Relaxed structures: P63/mmc Be(0001) on Pm-3m BaZrO3(110)

17 cells of Be(0001) on 3 of BaZrO3(110), with [5-4-10] along [1-10]; the film is strained by +1.3% and −2.1% in the plane and +0.1% along its normal. The learned potential PET-MAD placed the film on the substrate, for up to three pairs of terminations. DFT then relaxed up to 6 Å on each side of the interface, with the rest of the substrate held and the rest of the film rigid, and the same atoms of each slab alone.

The interface (Ba21Be102O63Zr21), relaxed in r2SCAN+rVV10:
207
Lattice="0 5.9322 0 -12.5841 0 0 0 0 44.8" pbc="T T F"
O -10.484 4.788 7.188
O -6.289 4.788 7.188
O -2.095 4.788 7.188
O -12.581 2.798 8.13
O -8.386 2.798 8.13
O -4.192 2.798 8.13
Ba -12.582 0.053 8.183
Ba -8.388 0.053 8.183
Ba -4.193 0.053 8.183
Zr -10.486 3.191 8.255
Zr -6.291 3.191 8.255
Zr -2.096 3.191 8.255
O -10.486 1.334 9.576
O -6.291 1.334 9.576
O -2.096 1.334 9.576
O -10.488 4.259 9.902
O -6.294 4.259 9.902
O -2.099 4.259 9.902
Zr -10.487 0.036 11.186
Zr -6.292 0.036 11.186
Zr -2.097 0.036 11.186
Ba -8.389 2.973 11.232
Ba -4.194 2.973 11.232
Ba 0.001 2.973 11.232
O -8.389 5.914 11.185
O -4.194 5.914 11.185
O 0.001 5.914 11.185
O -10.487 1.483 12.684
O -6.292 1.483 12.684
O -2.097 1.483 12.684
O -10.487 4.449 12.684
O -6.292 4.449 12.684
O -2.097 4.449 12.684
Ba -8.389 0 14.167
Ba -4.195 0 14.167
Ba 0 0 14.167
Zr -10.487 2.966 14.167
O -8.389 2.966 14.167
Zr -6.292 2.966 14.167
O -4.195 2.966 14.167
Zr -2.097 2.966 14.167
O 0 2.966 14.167
O -10.487 1.483 15.65
O -6.292 1.483 15.65
O -2.097 1.483 15.65
O -10.487 4.449 15.65
O -6.292 4.449 15.65
O -2.097 4.449 15.65
Zr -10.487 0 17.133
O -8.389 0 17.133
Zr -6.292 0 17.133
O -4.195 0 17.133
Zr -2.097 0 17.133
O 0 0 17.133
Ba -8.389 2.966 17.133
Ba -4.195 2.966 17.133
Ba 0 2.966 17.133
O -10.487 1.483 18.616
O -6.292 1.483 18.616
O -2.097 1.483 18.616
O -10.487 4.449 18.616
O -6.292 4.449 18.616
O -2.097 4.449 18.616
Ba -8.389 0 20.099
Ba -4.195 0 20.099
Ba 0 0 20.099
Zr -10.487 2.966 20.099
O -8.389 2.966 20.099
Zr -6.292 2.966 20.099
O -4.195 2.966 20.099
Zr -2.097 2.966 20.099
O 0 2.966 20.099
O -10.487 1.483 21.583
O -6.292 1.483 21.583
O -2.097 1.483 21.583
O -10.487 4.449 21.583
O -6.292 4.449 21.583
O -2.097 4.449 21.583
O -8.393 0.018 23.003
Zr -6.301 0 23.044
O -4.196 0.015 23
O 0 0.003 22.997
Ba -4.206 2.959 23.049
Zr -2.092 5.917 23.033
Zr -10.494 0.002 23.056
Ba -12.566 2.963 23.076
Ba -8.408 2.978 23.066
O -10.484 4.468 24.546
O -6.305 1.419 24.628
O -2.059 1.386 24.617
O -2.103 4.433 24.555
O -6.298 4.465 24.568
O -10.505 1.442 24.66
O -4.182 2.887 25.676
O -12.579 3.021 25.726
O -8.393 3.003 25.704
Ba -8.428 0.034 25.834
Ba -4.188 5.881 25.795
Ba -0.009 5.878 25.862
Zr -2.121 2.913 26.006
Zr -6.309 2.969 26.033
Zr -10.488 3.016 26.081
O -5.694 4.465 27.513
O -10.488 4.91 27.46
O -2.452 4.383 27.572
Be -10.729 0.353 28.454
Be -12.201 2.086 28.536
Be -9.22 4.481 28.55
Be -7.067 4.907 28.547
Be -6.356 1.226 28.605
Be -4.102 1.443 28.627
Be -1.83 1.678 28.605
Be -5.589 3.216 28.637
Be -1.091 3.892 28.575
Be -11.525 4.182 28.566
Be -2.623 5.657 28.594
Be -9.996 2.32 28.694
Be -7.854 2.768 28.663
Be -3.236 3.44 28.679
Be -4.964 5.381 28.667
Be -0.386 0.079 28.823
Be -8.46 0.699 28.791
Be -3.819 0.147 30.438
Be -0.858 2.573 30.411
Be -11.222 2.931 30.44
Be -6.8 3.659 30.44
Be -4.548 4.016 30.42
Be -6.105 5.767 30.432
Be -1.59 0.482 30.476
Be -11.919 0.837 30.457
Be -9.737 1.148 30.477
Be -7.541 1.558 30.501
Be -5.297 1.911 30.476
Be -3.05 2.221 30.462
Be -9.033 3.27 30.456
Be -2.311 4.337 30.522
Be -0.099 4.682 30.465
Be -10.481 5.005 30.488
Be -8.295 5.357 30.509
Be -10.75 0.357 32.249
Be -5.579 3.17 32.245
Be -3.354 3.505 32.248
Be -4.836 5.27 32.243
Be -0.382 0.01 32.276
Be -8.535 0.719 32.287
Be -6.313 1.074 32.265
Be -4.091 1.417 32.276
Be -1.861 1.766 32.262
Be -12.233 2.1 32.263
Be -10.018 2.456 32.269
Be -7.798 2.821 32.265
Be -1.12 3.845 32.263
Be -11.495 4.192 32.266
Be -9.273 4.543 32.271
Be -7.051 4.915 32.26
Be -2.613 5.613 32.255
Be -3.818 0.144 34.062
Be -1.597 0.493 34.062
Be -11.961 0.842 34.062
Be -9.74 1.191 34.062
Be -7.519 1.54 34.062
Be -5.298 1.889 34.062
Be -3.078 2.238 34.062
Be -0.857 2.587 34.062
Be -11.22 2.936 34.062
Be -9 3.285 34.062
Be -6.779 3.634 34.062
Be -4.558 3.983 34.062
Be -2.337 4.332 34.062
Be -0.117 4.681 34.062
Be -10.48 5.03 34.062
Be -8.259 5.379 34.062
Be -6.039 5.728 34.062
Be -0.395 0.019 35.847
Be -10.758 0.368 35.847
Be -8.538 0.717 35.847
Be -6.317 1.066 35.847
Be -4.096 1.414 35.847
Be -1.875 1.763 35.847
Be -12.239 2.112 35.847
Be -10.018 2.461 35.847
Be -7.797 2.81 35.847
Be -5.577 3.159 35.847
Be -3.356 3.508 35.847
Be -1.135 3.857 35.847
Be -11.499 4.206 35.847
Be -9.278 4.555 35.847
Be -7.057 4.904 35.847
Be -4.836 5.253 35.847
Be -2.616 5.602 35.847
Be -3.823 0.142 37.678
Be -1.603 0.491 37.678
Be -11.966 0.84 37.678
Be -9.745 1.189 37.678
Be -7.525 1.538 37.678
Be -5.304 1.887 37.678
Be -3.083 2.236 37.678
Be -0.862 2.585 37.678
Be -11.226 2.934 37.678
Be -9.005 3.283 37.678
Be -6.784 3.632 37.678
Be -4.564 3.981 37.678
Be -2.343 4.33 37.678
Be -0.122 4.678 37.678
Be -10.486 5.027 37.678
Be -8.265 5.376 37.678
Be -6.044 5.725 37.678

The strained slab of P63/mmc Be(0001) alone (Be102), relaxed in r2SCAN+rVV10:
102
Lattice="0 5.9322 0 -12.5841 0 0 0 0 22.4" pbc="T T F"
Be -0.411 0.022 6.672
Be -10.774 0.371 6.672
Be -8.553 0.72 6.672
Be -6.333 1.069 6.672
Be -4.112 1.418 6.672
Be -1.891 1.767 6.672
Be -12.255 2.116 6.672
Be -10.034 2.465 6.672
Be -7.813 2.814 6.672
Be -5.593 3.163 6.672
Be -3.372 3.512 6.672
Be -1.151 3.861 6.672
Be -11.514 4.21 6.672
Be -9.294 4.559 6.672
Be -7.073 4.908 6.672
Be -4.852 5.257 6.672
Be -2.631 5.606 6.672
Be -3.823 0.156 8.501
Be -1.602 0.505 8.501
Be -11.966 0.854 8.501
Be -9.745 1.203 8.501
Be -7.524 1.552 8.501
Be -5.304 1.901 8.501
Be -3.083 2.25 8.501
Be -0.862 2.599 8.501
Be -11.226 2.948 8.501
Be -9.005 3.297 8.501
Be -6.784 3.646 8.501
Be -4.563 3.995 8.501
Be -2.343 4.344 8.501
Be -0.122 4.693 8.501
Be -10.485 5.042 8.501
Be -8.265 5.391 8.501
Be -6.044 5.74 8.501
Be -0.401 0.025 10.295
Be -10.765 0.374 10.295
Be -8.544 0.724 10.295
Be -6.323 1.073 10.295
Be -4.102 1.421 10.295
Be -1.882 1.77 10.295
Be -12.245 2.119 10.295
Be -10.024 2.468 10.295
Be -7.804 2.817 10.295
Be -5.583 3.166 10.295
Be -3.362 3.515 10.295
Be -1.141 3.864 10.295
Be -11.505 4.213 10.295
Be -9.284 4.562 10.295
Be -7.063 4.911 10.295
Be -4.843 5.26 10.295
Be -2.622 5.609 10.295
Be -3.826 0.151 12.09
Be -1.606 0.5 12.09
Be -11.969 0.849 12.09
Be -9.748 1.198 12.09
Be -7.528 1.547 12.09
Be -5.307 1.896 12.09
Be -3.086 2.245 12.09
Be -0.866 2.594 12.09
Be -11.229 2.943 12.09
Be -9.008 3.292 12.09
Be -6.787 3.641 12.09
Be -4.567 3.99 12.09
Be -2.346 4.339 12.09
Be -0.125 4.688 12.09
Be -10.489 5.037 12.09
Be -8.268 5.385 12.09
Be -6.047 5.734 12.09
Be -0.403 0.025 13.875
Be -10.767 0.374 13.875
Be -8.546 0.723 13.875
Be -6.325 1.072 13.875
Be -4.105 1.421 13.875
Be -1.884 1.77 13.875
Be -12.247 2.119 13.875
Be -10.027 2.468 13.875
Be -7.806 2.817 13.875
Be -5.585 3.166 13.875
Be -3.364 3.515 13.875
Be -1.144 3.864 13.875
Be -11.507 4.213 13.875
Be -9.286 4.562 13.875
Be -7.066 4.911 13.875
Be -4.845 5.26 13.875
Be -2.624 5.609 13.875
Be -3.832 0.149 15.706
Be -1.611 0.498 15.706
Be -11.974 0.847 15.706
Be -9.754 1.196 15.706
Be -7.533 1.545 15.706
Be -5.312 1.894 15.706
Be -3.091 2.243 15.706
Be -0.871 2.592 15.706
Be -11.234 2.941 15.706
Be -9.013 3.29 15.706
Be -6.793 3.638 15.706
Be -4.572 3.987 15.706
Be -2.351 4.336 15.706
Be -0.131 4.685 15.706
Be -10.494 5.034 15.706
Be -8.273 5.383 15.706
Be -6.053 5.732 15.706
